Relaxed structures from a DFT study of BBB adsorbed on Al-terminated RuAl(100)

They can include metastable forms and reference structures, such as a clean host or a free molecule. Learned potentials proposed many of the starting structures, and made any amorphous part.

A slab (Al48B3Ru36), relaxed in rev-vdW-DF2 with the first 48 atoms held:
87
Lattice="10.7907 0 0 -4.1503 9.9606 0 0 0 22.5" pbc="T T F"
Al 0 0 6
Al 4.15 0.83 6
Al 8.3 1.66 6
Al 1.66 2.49 6
Al 5.81 3.32 6
Al -0.83 4.15 6
Al 3.32 4.98 6
Al 7.471 5.81 6
Al 0.83 6.64 6
Al 4.98 7.471 6
Al -1.66 8.3 6
Al 2.49 9.131 6
Ru 2.075 0.415 7.496
Ru 6.225 1.245 7.496
Ru -0.415 2.075 7.496
Ru 3.735 2.905 7.496
Ru 7.886 3.735 7.496
Ru 1.245 4.565 7.496
Ru 5.395 5.395 7.496
Ru -1.245 6.225 7.496
Ru 2.905 7.056 7.496
Ru 7.055 7.886 7.496
Ru 0.415 8.716 7.496
Ru 4.565 9.546 7.496
Al 0 0 8.993
Al 4.15 0.83 8.993
Al 8.3 1.66 8.993
Al 1.66 2.49 8.993
Al 5.81 3.32 8.993
Al -0.83 4.15 8.993
Al 3.32 4.98 8.993
Al 7.471 5.81 8.993
Al 0.83 6.64 8.993
Al 4.98 7.471 8.993
Al -1.66 8.3 8.993
Al 2.49 9.131 8.993
Ru 2.075 0.415 10.489
Ru 6.225 1.245 10.489
Ru -0.415 2.075 10.489
Ru 3.735 2.905 10.489
Ru 7.886 3.735 10.489
Ru 1.245 4.565 10.489
Ru 5.395 5.395 10.489
Ru -1.245 6.225 10.489
Ru 2.905 7.056 10.489
Ru 7.055 7.886 10.489
Ru 0.415 8.716 10.489
Ru 4.565 9.546 10.489
Al 10.782 0.006 11.994
Al 4.142 0.836 11.978
Al 8.325 1.644 11.966
Al 1.66 2.49 11.983
Al 5.786 3.337 11.966
Al -0.822 4.144 11.978
Al 3.329 4.975 11.994
Al 7.461 5.815 11.978
Al 0.843 6.632 11.974
Al 4.98 7.471 11.983
Al -1.673 8.309 11.974
Al 2.499 9.126 11.978
Ru 2.088 0.414 13.535
Ru 6.229 1.25 13.467
Ru 7.882 3.73 13.467
Ru 1.232 4.566 13.534
Ru -1.244 6.227 13.454
Ru 2.899 7.067 13.535
Ru 7.061 7.874 13.535
Ru 0.414 8.714 13.454
Ru -0.423 2.1 13.574
Ru 3.743 2.881 13.575
Ru 5.421 5.398 13.575
Ru 4.54 9.543 13.574
Al 8.275 1.677 14.793
Al 1.66 2.49 14.809
Al 5.836 3.303 14.793
Al 3.312 4.986 14.792
Al 4.98 7.471 14.809
Al -4.142 9.956 14.792
Al 4.214 0.779 14.91
Al -0.894 4.201 14.91
Al 7.542 5.771 14.91
Al 0.859 6.621 14.871
Al -1.689 8.32 14.871
Al 2.419 9.17 14.909
B -1.242 6.229 15.827
B 0.412 8.711 15.826
B -0.415 7.47 16.378

A slab (Al48B3Ru36), relaxed in rev-vdW-DF2 with the first 48 atoms held:
87
Lattice="10.7907 0 0 -4.1503 9.9606 0 0 0 22.5" pbc="T T F"
Al 0 0 6
Al 4.15 0.83 6
Al 8.3 1.66 6
Al 1.66 2.49 6
Al 5.81 3.32 6
Al -0.83 4.15 6
Al 3.32 4.98 6
Al 7.471 5.81 6
Al 0.83 6.64 6
Al 4.98 7.471 6
Al -1.66 8.3 6
Al 2.49 9.131 6
Ru 2.075 0.415 7.496
Ru 6.225 1.245 7.496
Ru -0.415 2.075 7.496
Ru 3.735 2.905 7.496
Ru 7.886 3.735 7.496
Ru 1.245 4.565 7.496
Ru 5.395 5.395 7.496
Ru -1.245 6.225 7.496
Ru 2.905 7.056 7.496
Ru 7.055 7.886 7.496
Ru 0.415 8.716 7.496
Ru 4.565 9.546 7.496
Al 0 0 8.993
Al 4.15 0.83 8.993
Al 8.3 1.66 8.993
Al 1.66 2.49 8.993
Al 5.81 3.32 8.993
Al -0.83 4.15 8.993
Al 3.32 4.98 8.993
Al 7.471 5.81 8.993
Al 0.83 6.64 8.993
Al 4.98 7.471 8.993
Al -1.66 8.3 8.993
Al 2.49 9.131 8.993
Ru 2.075 0.415 10.489
Ru 6.225 1.245 10.489
Ru -0.415 2.075 10.489
Ru 3.735 2.905 10.489
Ru 7.886 3.735 10.489
Ru 1.245 4.565 10.489
Ru 5.395 5.395 10.489
Ru -1.245 6.225 10.489
Ru 2.905 7.056 10.489
Ru 7.055 7.886 10.489
Ru 0.415 8.716 10.489
Ru 4.565 9.546 10.489
Al 5.837 3.318 11.928
Al 3.308 5.005 11.928
Al 7.482 5.786 11.928
Al 4.953 7.472 11.928
Al 0.018 0.023 12.012
Al 4.132 0.807 12.012
Al 8.346 1.658 11.963
Al 1.646 2.464 12.012
Al -0.81 4.109 11.963
Al 0.81 6.681 11.963
Al -1.646 8.326 12.012
Al 2.445 9.133 11.963
Ru 3.775 2.964 13.445
Ru 7.016 7.826 13.444
Ru 6.251 1.26 13.483
Ru 7.928 3.707 13.493
Ru 1.249 4.595 13.483
Ru 5.396 5.395 13.462
Ru -1.249 6.196 13.483
Ru 2.863 7.083 13.493
Ru 4.54 9.531 13.483
Ru 2.075 0.415 13.6
Ru -0.32 2.012 13.797
Ru 0.32 8.779 13.797
Al 5.86 3.365 14.748
Al 3.344 5.043 14.748
Al 7.447 5.747 14.748
Al 4.931 7.425 14.747
Al 8.281 1.632 14.784
Al -0.812 4.18 14.785
Al 0.812 6.611 14.785
Al 2.51 9.159 14.784
Al 4.299 1.154 14.922
Al 1.901 2.753 14.923
Al -1.901 8.039 14.921
Al 6.491 9.636 14.922
B 0.779 1.279 15.641
B -0.779 9.512 15.642
B 2.075 0.415 15.962
